Relaxed structures from a DFT study of these cases:
- a single Rh adatom on TiN(111), with a full layer of NH in the places of the next N
- a 2-atom Rh cluster on TiN(111), with a full layer of NH in the places of the next N
- a 3-atom Rh cluster on TiN(111), with a full layer of NH in the places of the next N
- a 4-atom Rh cluster on TiN(111), with a full layer of NH in the places of the next N
- a 5-atom Rh cluster on TiN(111), with a full layer of NH in the places of the next N
- a 6-atom Rh cluster on TiN(111), with a full layer of NH in the places of the next N

They can include metastable forms and reference structures, such as a clean host or a free molecule. Learned potentials proposed many of the starting structures, and made any amorphous part.

A slab (H12N48O12Rh2Ti48, net moment 3.4 μB), relaxed in r2SCAN+rVV10 with the first 48 atoms held:
122
Lattice="10.3475 0 0 -5.1737 8.9612 0 0 0 28.9" pbc="T T F"
O 1.725 0 2
O 6.898 0 2
O -0.862 1.494 2
O 4.311 1.494 2
O 1.725 2.987 2
O 6.898 2.987 2
O -0.862 4.481 2
O 4.311 4.481 2
O -3.449 5.974 2
O 1.725 5.974 2
O -0.862 7.468 2
O 4.311 7.468 2
Ti 3.449 0 2.95
Ti 8.623 0 2.95
Ti 0.862 1.494 2.95
Ti 6.036 1.494 2.95
Ti -1.725 2.987 2.95
Ti 3.449 2.987 2.95
Ti 0.862 4.481 2.95
Ti 6.036 4.481 2.95
Ti -1.725 5.974 2.95
Ti 3.449 5.974 2.95
Ti -4.312 7.468 2.95
Ti 0.862 7.468 2.95
N 0 0 4.17
N 5.174 0 4.17
N 2.587 1.494 4.17
N 7.761 1.494 4.17
N 0 2.987 4.17
N 5.174 2.987 4.17
N -2.587 4.481 4.17
N 2.587 4.481 4.17
N 0 5.974 4.17
N 5.174 5.974 4.17
N -2.587 7.468 4.17
N 2.587 7.468 4.17
Ti 1.725 0 5.389
Ti 6.898 0 5.389
Ti -0.862 1.494 5.389
Ti 4.311 1.494 5.389
Ti 1.725 2.987 5.389
Ti 6.898 2.987 5.389
Ti -0.862 4.481 5.389
Ti 4.311 4.481 5.389
Ti -3.449 5.974 5.389
Ti 1.725 5.974 5.389
Ti -0.862 7.468 5.389
Ti 4.311 7.468 5.389
N 3.444 0.002 6.602
N 8.625 0.005 6.613
N 0.857 1.494 6.613
N 6.04 1.494 6.608
N -1.722 2.983 6.614
N 3.445 2.985 6.602
N 0.86 4.478 6.607
N 6.04 4.478 6.603
N -1.724 5.969 6.603
N 3.45 5.979 6.602
N -4.313 7.471 6.608
N 0.866 7.471 6.602
Ti -0.003 0.005 7.843
Ti 2.589 1.493 7.822
Ti 7.765 1.494 7.845
Ti -0.003 2.983 7.844
Ti 5.163 2.993 7.804
Ti -2.588 4.482 7.823
Ti 2.597 4.486 7.805
Ti 0 5.987 7.804
Ti 5.174 5.963 7.808
Ti -2.577 7.462 7.808
Ti 2.586 7.466 7.822
Ti -0.009 8.955 7.806
N 1.725 0.014 9.045
N 4.315 1.493 9.036
N 1.727 2.975 9.042
N 6.912 2.994 9.048
N -0.875 4.472 9.047
N 4.313 4.481 9.038
N -3.452 5.979 9.038
N 1.723 5.971 9.035
N -0.863 7.468 9.039
N 4.3 7.474 9.045
N 1.734 8.953 9.043
N -0.863 1.495 9.089
Ti 6 1.494 10.226
Ti 0.881 4.513 10.224
Ti -4.298 7.444 10.229
Ti 3.438 3 10.267
Ti 6.037 4.465 10.27
Ti -1.711 5.967 10.269
Ti 3.464 5.982 10.271
Ti 0.856 7.484 10.269
Ti -1.739 8.953 10.272
Ti 0.869 1.499 10.358
Ti -1.721 2.983 10.375
Ti 3.441 8.958 10.358
N 5.16 0 11.333
N 5.164 2.987 11.332
N 2.594 4.493 11.332
N 0.005 5.983 11.333
N 5.18 5.969 11.334
N -2.586 7.46 11.334
N 2.603 1.496 11.359
N 7.64 1.476 11.419
N 0.077 3.089 11.416
N -2.594 4.494 11.361
N 2.577 7.454 11.359
N 5.218 8.877 11.421
H 7.119 1.475 12.3
H 5.138 2.985 12.347
H 0.345 3.539 12.298
H 2.599 4.502 12.347
H 5.188 5.936 12.348
H 0.015 5.986 12.349
H -2.56 7.436 12.348
H -4.859 8.413 12.289
H -0.027 8.96 12.349
Rh -0.872 1.539 12.434
H 2.607 1.508 12.375
H -2.589 4.49 12.378
H 2.564 7.447 12.375
Rh -0.966 1.968 14.741

A slab (H12N48O12Rh2Ti48), relaxed in r2SCAN+rVV10 with the first 48 atoms held:
122
Lattice="10.3475 0 0 -5.1737 8.9612 0 0 0 28.9" pbc="T T F"
O 1.725 0 2
O 6.898 0 2
O -0.862 1.494 2
O 4.311 1.494 2
O 1.725 2.987 2
O 6.898 2.987 2
O -0.862 4.481 2
O 4.311 4.481 2
O -3.449 5.974 2
O 1.725 5.974 2
O -0.862 7.468 2
O 4.311 7.468 2
Ti 3.449 0 2.95
Ti 8.623 0 2.95
Ti 0.862 1.494 2.95
Ti 6.036 1.494 2.95
Ti -1.725 2.987 2.95
Ti 3.449 2.987 2.95
Ti 0.862 4.481 2.95
Ti 6.036 4.481 2.95
Ti -1.725 5.974 2.95
Ti 3.449 5.974 2.95
Ti -4.312 7.468 2.95
Ti 0.862 7.468 2.95
N 0 0 4.17
N 5.174 0 4.17
N 2.587 1.494 4.17
N 7.761 1.494 4.17
N 0 2.987 4.17
N 5.174 2.987 4.17
N -2.587 4.481 4.17
N 2.587 4.481 4.17
N 0 5.974 4.17
N 5.174 5.974 4.17
N -2.587 7.468 4.17
N 2.587 7.468 4.17
Ti 1.725 0 5.389
Ti 6.898 0 5.389
Ti -0.862 1.494 5.389
Ti 4.311 1.494 5.389
Ti 1.725 2.987 5.389
Ti 6.898 2.987 5.389
Ti -0.862 4.481 5.389
Ti 4.311 4.481 5.389
Ti -3.449 5.974 5.389
Ti 1.725 5.974 5.389
Ti -0.862 7.468 5.389
Ti 4.311 7.468 5.389
N 3.443 0 6.604
N 8.631 0 6.619
N 0.859 1.482 6.622
N 6.037 1.496 6.592
N -1.721 2.986 6.607
N 3.441 2.983 6.603
N 0.862 4.466 6.61
N 6.035 4.495 6.61
N -1.732 5.978 6.603
N 3.452 5.975 6.607
N -4.315 7.48 6.623
N 0.864 7.466 6.592
Ti 5.181 0 7.79
Ti 2.581 1.492 7.835
Ti 7.746 1.514 7.804
Ti 5.169 2.983 7.787
Ti -2.576 4.479 7.809
Ti 2.597 4.483 7.809
Ti -0.005 5.978 7.787
Ti 2.573 7.448 7.805
Ti -2.592 7.47 7.834
Ti 10.339 0 7.906
Ti -0.01 2.96 7.858
Ti 5.163 6.002 7.858
N 6.894 0 9.018
N 4.33 1.501 9.017
N 6.91 3.009 9.035
N -0.868 4.461 9.033
N 4.306 4.501 9.034
N 1.736 5.953 9.035
N -0.844 7.46 9.017
N 1.722 0 9.114
N 9.467 1.49 9.067
N 1.72 2.947 9.063
N -3.454 6.014 9.063
N 4.293 7.471 9.067
Ti 3.506 0 10.226
Ti 8.523 0 10.221
Ti 6.013 1.513 10.219
Ti 3.471 3.025 10.244
Ti 0.87 4.474 10.213
Ti 6.043 4.488 10.214
Ti -1.702 5.936 10.244
Ti 0.84 7.448 10.219
Ti 0.967 1.462 10.433
Ti 8.623 2.969 10.357
Ti 3.449 5.993 10.358
Ti -4.206 7.499 10.431
N 5.188 0 11.318
N 2.723 1.543 11.346
N 5.18 3.003 11.315
N -2.584 4.487 11.34
N 2.59 4.475 11.34
N 0.006 5.958 11.315
N -2.45 7.418 11.346
N 7.63 1.559 11.463
N 0.024 3.078 11.455
N 5.198 5.884 11.456
N 2.456 7.404 11.463
N 0.761 0 12.108
Rh 9.547 1.242 12.11
Rh 4.373 7.719 12.11
H 5.18 0.001 12.333
H 7.048 1.57 12.299
H 5.163 2.982 12.33
H 0.227 3.57 12.322
H 5.401 5.392 12.323
H -0.011 5.981 12.33
H 1.874 7.394 12.299
H 2.827 1.537 12.354
H 2.567 4.469 12.354
H 7.74 4.493 12.354
H -2.348 7.425 12.354
H 1.52 0 12.784

A slab (H12N48O12Rh2Ti48), relaxed in RPBE with the first 48 atoms held:
122
Lattice="10.3475 0 0 -5.1737 8.9612 0 0 0 28.9" pbc="T T F"
O 1.725 0 2
O 6.898 0 2
O -0.862 1.494 2
O 4.311 1.494 2
O 1.725 2.987 2
O 6.898 2.987 2
O -0.862 4.481 2
O 4.311 4.481 2
O -3.449 5.974 2
O 1.725 5.974 2
O -0.862 7.468 2
O 4.311 7.468 2
Ti 3.449 0 2.95
Ti 8.623 0 2.95
Ti 0.862 1.494 2.95
Ti 6.036 1.494 2.95
Ti -1.725 2.987 2.95
Ti 3.449 2.987 2.95
Ti 0.862 4.481 2.95
Ti 6.036 4.481 2.95
Ti -1.725 5.974 2.95
Ti 3.449 5.974 2.95
Ti -4.312 7.468 2.95
Ti 0.862 7.468 2.95
N 0 0 4.17
N 5.174 0 4.17
N 2.587 1.494 4.17
N 7.761 1.494 4.17
N 0 2.987 4.17
N 5.174 2.987 4.17
N -2.587 4.481 4.17
N 2.587 4.481 4.17
N 0 5.974 4.17
N 5.174 5.974 4.17
N -2.587 7.468 4.17
N 2.587 7.468 4.17
Ti 1.725 0 5.389
Ti 6.898 0 5.389
Ti -0.862 1.494 5.389
Ti 4.311 1.494 5.389
Ti 1.725 2.987 5.389
Ti 6.898 2.987 5.389
Ti -0.862 4.481 5.389
Ti 4.311 4.481 5.389
Ti -3.449 5.974 5.389
Ti 1.725 5.974 5.389
Ti -0.862 7.468 5.389
Ti 4.311 7.468 5.389
N 0.856 1.49 6.643
N 6.034 1.49 6.637
N 3.443 2.986 6.638
N 8.616 2.986 6.635
N 0.862 4.484 6.636
N 6.029 4.484 6.641
N -1.724 5.977 6.633
N 3.454 5.978 6.648
N -4.311 7.468 6.649
N 0.872 7.469 6.64
N -1.724 8.959 6.636
N 3.453 8.957 6.649
Ti 2.583 1.485 7.871
Ti 7.756 1.494 7.873
Ti -0.011 2.997 7.863
Ti 5.165 2.98 7.863
Ti 2.585 4.482 7.873
Ti 7.754 4.486 7.862
Ti 0 5.981 7.874
Ti 5.168 5.989 7.912
Ti -2.572 7.466 7.878
Ti 2.595 7.467 7.903
Ti 5.167 8.943 7.913
Ti -0.003 8.956 7.883
N 6.92 0.001 9.129
N 4.309 1.49 9.109
N 9.467 1.488 9.116
N 1.719 2.99 9.102
N 6.892 2.985 9.104
N -0.869 4.485 9.101
N 4.294 4.484 9.121
N -3.46 5.997 9.132
N 1.747 5.972 9.127
N -0.853 7.469 9.119
N -3.455 8.935 9.138
N 4.34 7.466 9.191
Ti 3.45 0.027 10.343
Ti 0.869 1.525 10.31
Ti 6.05 4.45 10.312
Ti 0.858 4.49 10.349
Ti -1.723 5.932 10.304
Ti 0.841 7.464 10.331
Ti 8.624 0.035 10.447
Ti 6.027 1.479 10.359
Ti -1.728 2.998 10.368
Ti 3.447 2.973 10.373
Ti 3.455 5.941 10.452
Ti -4.226 7.464 10.451
N 2.579 1.522 11.447
N 5.17 2.949 11.447
N -0.005 3.032 11.443
N 7.761 4.462 11.448
N 7.738 1.517 11.482
N 2.563 4.461 11.482
N -0.014 5.984 11.466
N -0.001 8.953 11.459
N -0.013 0.24 11.598
N 5.173 5.755 11.602
N 2.543 7.464 11.593
N -2.545 7.5 11.677
H -1.676 7.125 12.105
H 1.969 7.47 12.441
Rh 4.504 7.478 12.423
H 5.14 0.033 12.479
H 0.327 0.701 12.456
H 2.535 1.366 12.459
H 7.72 1.573 12.5
H -0.014 3.012 12.464
H 5.159 2.963 12.467
H 2.543 4.397 12.5
H -2.596 4.573 12.465
H 5.521 5.298 12.454
H 0.035 5.862 12.479
Rh -3.535 7.647 13.406

A slab (H12N48O12Rh2Ti48), relaxed in PBEsol with the first 48 atoms held:
122
Lattice="10.3475 0 0 -5.1737 8.9612 0 0 0 28.9" pbc="T T F"
O 1.725 0 2
O 6.898 0 2
O -0.862 1.494 2
O 4.311 1.494 2
O 1.725 2.987 2
O 6.898 2.987 2
O -0.862 4.481 2
O 4.311 4.481 2
O -3.449 5.974 2
O 1.725 5.974 2
O -0.862 7.468 2
O 4.311 7.468 2
Ti 3.449 0 2.95
Ti 8.623 0 2.95
Ti 0.862 1.494 2.95
Ti 6.036 1.494 2.95
Ti -1.725 2.987 2.95
Ti 3.449 2.987 2.95
Ti 0.862 4.481 2.95
Ti 6.036 4.481 2.95
Ti -1.725 5.974 2.95
Ti 3.449 5.974 2.95
Ti -4.312 7.468 2.95
Ti 0.862 7.468 2.95
N 0 0 4.17
N 5.174 0 4.17
N 2.587 1.494 4.17
N 7.761 1.494 4.17
N 0 2.987 4.17
N 5.174 2.987 4.17
N -2.587 4.481 4.17
N 2.587 4.481 4.17
N 0 5.974 4.17
N 5.174 5.974 4.17
N -2.587 7.468 4.17
N 2.587 7.468 4.17
Ti 1.725 0 5.389
Ti 6.898 0 5.389
Ti -0.862 1.494 5.389
Ti 4.311 1.494 5.389
Ti 1.725 2.987 5.389
Ti 6.898 2.987 5.389
Ti -0.862 4.481 5.389
Ti 4.311 4.481 5.389
Ti -3.449 5.974 5.389
Ti 1.725 5.974 5.389
Ti -0.862 7.468 5.389
Ti 4.311 7.468 5.389
N 0.856 1.488 6.597
N 6.034 1.492 6.591
N 3.443 2.985 6.592
N 8.617 2.987 6.589
N 0.863 4.481 6.589
N 6.029 4.485 6.595
N -1.724 5.977 6.587
N 3.454 5.978 6.601
N -4.312 7.468 6.602
N 0.871 7.469 6.592
N -1.724 8.959 6.59
N 3.454 8.958 6.602
Ti 5.172 -0.001 7.801
Ti 2.582 1.484 7.797
Ti 7.756 1.495 7.794
Ti -0.01 2.993 7.787
Ti 5.165 2.984 7.788
Ti 2.586 4.481 7.793
Ti 7.754 4.485 7.785
Ti 0.003 5.976 7.792
Ti 5.168 5.988 7.831
Ti -2.578 7.466 7.797
Ti 2.594 7.467 7.818
Ti 5.169 8.943 7.835
N 6.917 0.005 9.018
N 4.31 1.496 9
N 9.464 1.49 9.01
N 1.719 2.987 8.998
N 6.89 2.989 9.001
N -0.867 4.481 8.991
N 4.292 4.482 9.016
N -3.461 6 9.029
N 1.744 5.969 9.015
N -0.849 7.469 9.001
N -3.455 8.932 9.038
N 4.343 7.467 9.07
Ti 3.459 0.025 10.196
Ti 0.861 1.527 10.182
Ti 6.023 1.483 10.222
Ti -1.734 3.004 10.227
Ti 3.44 2.965 10.237
Ti 0.854 4.486 10.207
Ti 6.043 4.453 10.187
Ti -1.717 5.933 10.154
Ti 0.849 7.465 10.193
Ti 8.611 0.047 10.29
Ti 3.441 5.927 10.293
Ti -4.211 7.468 10.344
N 2.572 1.516 11.288
N 7.736 1.522 11.314
N -0.01 3.031 11.284
N 5.167 2.954 11.288
N 2.56 4.459 11.315
N 7.758 4.471 11.288
N -0.011 5.983 11.3
N 0.005 8.955 11.293
N -0.028 0.243 11.445
N 5.163 5.767 11.443
N -2.466 7.485 11.449
N 2.52 7.462 11.416
H -1.64 7.061 11.94
Rh 4.43 7.483 12.153
H 5.117 0.022 12.314
H 0.32 0.725 12.298
H 2.514 1.308 12.297
H 7.728 1.567 12.336
H -0.022 3.013 12.308
H 5.15 2.965 12.312
H 2.548 4.399 12.336
H -2.594 4.608 12.306
H 5.52 5.314 12.302
H 0.043 5.851 12.315
H 1.919 7.469 12.253
Rh -3.607 7.715 13.005

A slab (H12N48O12Rh2Ti48, net moment 1.7 μB), relaxed in RPBE with the first 48 atoms held:
122
Lattice="10.3475 0 0 -5.1737 8.9612 0 0 0 28.9" pbc="T T F"
O 1.725 0 2
O 6.898 0 2
O -0.862 1.494 2
O 4.311 1.494 2
O 1.725 2.987 2
O 6.898 2.987 2
O -0.862 4.481 2
O 4.311 4.481 2
O -3.449 5.974 2
O 1.725 5.974 2
O -0.862 7.468 2
O 4.311 7.468 2
Ti 3.449 0 2.95
Ti 8.623 0 2.95
Ti 0.862 1.494 2.95
Ti 6.036 1.494 2.95
Ti -1.725 2.987 2.95
Ti 3.449 2.987 2.95
Ti 0.862 4.481 2.95
Ti 6.036 4.481 2.95
Ti -1.725 5.974 2.95
Ti 3.449 5.974 2.95
Ti -4.312 7.468 2.95
Ti 0.862 7.468 2.95
N 0 0 4.17
N 5.174 0 4.17
N 2.587 1.494 4.17
N 7.761 1.494 4.17
N 0 2.987 4.17
N 5.174 2.987 4.17
N -2.587 4.481 4.17
N 2.587 4.481 4.17
N 0 5.974 4.17
N 5.174 5.974 4.17
N -2.587 7.468 4.17
N 2.587 7.468 4.17
Ti 1.725 0 5.389
Ti 6.898 0 5.389
Ti -0.862 1.494 5.389
Ti 4.311 1.494 5.389
Ti 1.725 2.987 5.389
Ti 6.898 2.987 5.389
Ti -0.862 4.481 5.389
Ti 4.311 4.481 5.389
Ti -3.449 5.974 5.389
Ti 1.725 5.974 5.389
Ti -0.862 7.468 5.389
Ti 4.311 7.468 5.389
N 3.45 0.003 6.636
N 8.621 -0.001 6.637
N 0.865 1.493 6.636
N 6.034 1.498 6.643
N 3.451 2.99 6.646
N 8.62 2.988 6.636
N 0.868 4.482 6.639
N 6.033 4.481 6.646
N -1.725 5.972 6.636
N 3.45 5.973 6.646
N 0.864 7.469 6.637
N 6.033 7.464 6.639
Ti -0.003 0.006 7.862
Ti 2.587 1.49 7.883
Ti 7.769 1.492 7.876
Ti -0.001 2.987 7.862
Ti 5.168 2.997 7.902
Ti -2.584 4.479 7.883
Ti 2.595 4.48 7.898
Ti -0.004 5.979 7.862
Ti 5.17 5.967 7.898
Ti -2.586 7.469 7.862
Ti 2.581 7.478 7.88
Ti -0.003 8.954 7.876
N 6.893 0.009 9.122
N 4.299 1.506 9.125
N 9.48 1.489 9.114
N 1.73 2.977 9.117
N 6.894 3.004 9.125
N -0.859 4.479 9.111
N -3.443 5.965 9.117
N 1.743 5.978 9.123
N -0.855 7.47 9.114
N 4.299 7.454 9.123
N -3.449 8.957 9.111
N 4.311 4.482 9.168
Ti 6.045 1.479 10.321
Ti 0.83 4.478 10.313
Ti -4.293 7.495 10.313
Ti 3.463 0.01 10.373
Ti 0.841 1.496 10.361
Ti 3.42 2.976 10.44
Ti 8.608 2.981 10.373
Ti 6.06 4.501 10.44
Ti -1.716 5.994 10.36
Ti 3.452 5.97 10.427
Ti 0.881 7.458 10.384
Ti 3.448 8.94 10.384
N 0.003 0.006 11.457
N 5.178 0.01 11.458
N 2.573 1.477 11.482
N 7.75 1.495 11.458
N -0.024 2.979 11.452
N -2.565 4.485 11.482
N -0.006 5.975 11.458
N -2.567 7.485 11.452
N 2.585 7.472 11.489
N 5.178 2.979 11.566
N 2.443 4.42 11.575
N 5.298 6.068 11.575
H 5.463 2.487 12.417
H 1.88 4.494 12.439
H 5.517 6.593 12.439
H 7.787 1.438 12.477
H 2.528 1.453 12.5
H -0.013 2.977 12.473
H -2.522 4.511 12.5
H 0.023 5.974 12.479
H 2.683 7.301 12.521
H -2.572 7.474 12.473
H 0.035 8.91 12.477
H 5.162 8.942 12.479
Rh 4.209 4.659 12.594
Rh 3.469 5.94 14.423

A slab (H12N48O12Rh2Ti48, net moment 1.1 μB), relaxed in PBEsol with the first 48 atoms held:
122
Lattice="10.3475 0 0 -5.1737 8.9612 0 0 0 28.9" pbc="T T F"
O 1.725 0 2
O 6.898 0 2
O -0.862 1.494 2
O 4.311 1.494 2
O 1.725 2.987 2
O 6.898 2.987 2
O -0.862 4.481 2
O 4.311 4.481 2
O -3.449 5.974 2
O 1.725 5.974 2
O -0.862 7.468 2
O 4.311 7.468 2
Ti 3.449 0 2.95
Ti 8.623 0 2.95
Ti 0.862 1.494 2.95
Ti 6.036 1.494 2.95
Ti -1.725 2.987 2.95
Ti 3.449 2.987 2.95
Ti 0.862 4.481 2.95
Ti 6.036 4.481 2.95
Ti -1.725 5.974 2.95
Ti 3.449 5.974 2.95
Ti -4.312 7.468 2.95
Ti 0.862 7.468 2.95
N 0 0 4.17
N 5.174 0 4.17
N 2.587 1.494 4.17
N 7.761 1.494 4.17
N 0 2.987 4.17
N 5.174 2.987 4.17
N -2.587 4.481 4.17
N 2.587 4.481 4.17
N 0 5.974 4.17
N 5.174 5.974 4.17
N -2.587 7.468 4.17
N 2.587 7.468 4.17
Ti 1.725 0 5.389
Ti 6.898 0 5.389
Ti -0.862 1.494 5.389
Ti 4.311 1.494 5.389
Ti 1.725 2.987 5.389
Ti 6.898 2.987 5.389
Ti -0.862 4.481 5.389
Ti 4.311 4.481 5.389
Ti -3.449 5.974 5.389
Ti 1.725 5.974 5.389
Ti -0.862 7.468 5.389
Ti 4.311 7.468 5.389
N 3.451 0.003 6.591
N 8.622 0.001 6.589
N 0.865 1.493 6.591
N 6.034 1.497 6.597
N 3.451 2.988 6.597
N 8.62 2.988 6.591
N 0.866 4.482 6.592
N 6.034 4.479 6.597
N -1.725 5.971 6.591
N 3.45 5.973 6.597
N 0.862 7.469 6.589
N 6.033 7.465 6.592
Ti 10.343 0.004 7.789
Ti 2.588 1.491 7.805
Ti 7.771 1.495 7.798
Ti -0.001 2.988 7.784
Ti 5.167 2.998 7.822
Ti -2.585 4.478 7.805
Ti 2.593 4.476 7.807
Ti -0.001 5.981 7.789
Ti 5.175 5.967 7.807
Ti -2.587 7.469 7.784
Ti 2.578 7.484 7.789
Ti -0.006 8.953 7.798
N 6.891 0.013 9.013
N 4.296 1.508 9.022
N 9.477 1.485 9.01
N 1.728 2.972 9.011
N 6.894 3.008 9.022
N -0.858 4.476 9.007
N 4.312 4.48 9.041
N -3.438 5.964 9.011
N 1.739 5.979 9.003
N -0.85 7.47 9.01
N 4.3 7.458 9.003
N -3.447 8.956 9.007
Ti 3.464 0.005 10.236
Ti 0.838 1.484 10.228
Ti 6.044 1.48 10.189
Ti 8.611 2.977 10.236
Ti 0.837 4.469 10.184
Ti -1.703 5.991 10.228
Ti 3.443 5.985 10.225
Ti -4.288 7.484 10.184
Ti 3.414 2.977 10.302
Ti 6.063 4.506 10.302
Ti 0.898 7.459 10.257
Ti 3.439 8.926 10.257
N 5.18 0.014 11.298
N 2.573 1.476 11.316
N 7.745 1.495 11.298
N -0.025 2.972 11.29
N -2.564 4.484 11.316
N 0.001 5.97 11.299
N -2.561 7.482 11.29
N 2.594 7.456 11.313
N -5.171 8.958 11.299
N 5.174 2.987 11.394
N 2.426 4.425 11.406
N 5.303 6.086 11.406
H 5.473 2.469 12.232
H 7.797 1.411 12.317
H 2.527 1.46 12.339
H 0.019 2.986 12.312
H -2.528 4.516 12.339
H 1.914 4.657 12.293
Rh 4.205 4.666 12.291
H 0.079 5.982 12.324
H 5.358 6.646 12.293
H -2.595 7.451 12.312
H 0.054 8.888 12.317
H 5.127 8.897 12.324
H 2.767 7.155 12.383
Rh 3.363 6.121 13.91

A slab (H12N48O12Rh3Ti48, net moment 1 μB), relaxed in r2SCAN+rVV10 with the first 48 atoms held:
123
Lattice="10.3475 0 0 -5.1737 8.9612 0 0 0 28.9" pbc="T T F"
O 1.725 0 2
O 6.898 0 2
O -0.862 1.494 2
O 4.311 1.494 2
O 1.725 2.987 2
O 6.898 2.987 2
O -0.862 4.481 2
O 4.311 4.481 2
O -3.449 5.974 2
O 1.725 5.974 2
O -0.862 7.468 2
O 4.311 7.468 2
Ti 3.449 0 2.95
Ti 8.623 0 2.95
Ti 0.862 1.494 2.95
Ti 6.036 1.494 2.95
Ti -1.725 2.987 2.95
Ti 3.449 2.987 2.95
Ti 0.862 4.481 2.95
Ti 6.036 4.481 2.95
Ti -1.725 5.974 2.95
Ti 3.449 5.974 2.95
Ti -4.312 7.468 2.95
Ti 0.862 7.468 2.95
N 0 0 4.17
N 5.174 0 4.17
N 2.587 1.494 4.17
N 7.761 1.494 4.17
N 0 2.987 4.17
N 5.174 2.987 4.17
N -2.587 4.481 4.17
N 2.587 4.481 4.17
N 0 5.974 4.17
N 5.174 5.974 4.17
N -2.587 7.468 4.17
N 2.587 7.468 4.17
Ti 1.725 0 5.389
Ti 6.898 0 5.389
Ti -0.862 1.494 5.389
Ti 4.311 1.494 5.389
Ti 1.725 2.987 5.389
Ti 6.898 2.987 5.389
Ti -0.862 4.481 5.389
Ti 4.311 4.481 5.389
Ti -3.449 5.974 5.389
Ti 1.725 5.974 5.389
Ti -0.862 7.468 5.389
Ti 4.311 7.468 5.389
N 0.854 1.492 6.605
N 6.038 1.49 6.599
N 3.445 2.993 6.598
N 8.618 2.99 6.606
N 0.862 4.486 6.606
N 6.034 4.488 6.61
N -1.725 5.977 6.609
N 3.454 5.978 6.614
N -4.311 7.47 6.618
N 0.868 7.463 6.61
N -1.727 8.957 6.603
N 3.452 8.957 6.615
Ti 5.177 0 7.803
Ti 2.58 1.498 7.794
Ti 7.758 1.494 7.816
Ti -0.006 2.995 7.809
Ti 5.168 2.976 7.799
Ti -2.582 4.491 7.825
Ti 2.586 4.485 7.82
Ti -0.009 5.973 7.837
Ti -2.58 7.467 7.833
Ti 2.593 7.465 7.844
Ti 5.169 5.994 7.854
Ti 5.169 8.955 7.851
N 6.917 0.002 9.048
N 4.313 1.497 9.016
N 9.471 1.484 9.038
N 1.72 2.99 9.027
N 6.894 2.982 9.019
N 4.296 4.49 9.035
N 1.742 5.973 9.05
N -3.465 8.944 9.05
N -0.872 4.494 9.056
N -3.434 6.001 9.089
N -0.867 7.444 9.056
N 4.334 7.47 9.108
Ti 3.457 0.057 10.182
Ti 0.882 1.529 10.227
Ti -1.71 2.98 10.241
Ti 6.022 4.454 10.18
Ti 0.839 7.478 10.223
Ti 6.038 1.488 10.269
Ti 3.448 2.989 10.258
Ti 0.859 4.489 10.257
Ti 8.631 0.029 10.355
Ti 3.433 5.948 10.354
Ti -1.727 5.964 10.357
Ti -4.265 7.476 10.383
N 5.165 0.01 11.33
N 2.596 1.52 11.317
N 0.007 3.003 11.321
N 5.17 2.951 11.323
N 7.742 1.508 11.363
N 7.71 4.366 11.417
N 2.566 4.457 11.361
N 0.054 5.977 11.416
N -2.527 7.577 11.443
N 0.015 0.192 11.475
N 5.138 5.735 11.453
N 2.517 7.488 11.457
H -1.825 8.045 12.053
H 7.234 3.906 12.198
H 5.185 0.073 12.345
H 0.321 0.696 12.309
H 2.607 1.436 12.331
H 5.098 2.949 12.338
H -0.043 3.029 12.336
H 5.412 5.227 12.298
Rh 4.47 7.436 12.297
H 1.984 7.571 12.321
H 7.748 1.555 12.377
H 2.556 4.385 12.373
H 0.458 6.031 12.362
Rh -1.642 5.49 12.857
Rh -3.469 7.113 13.095
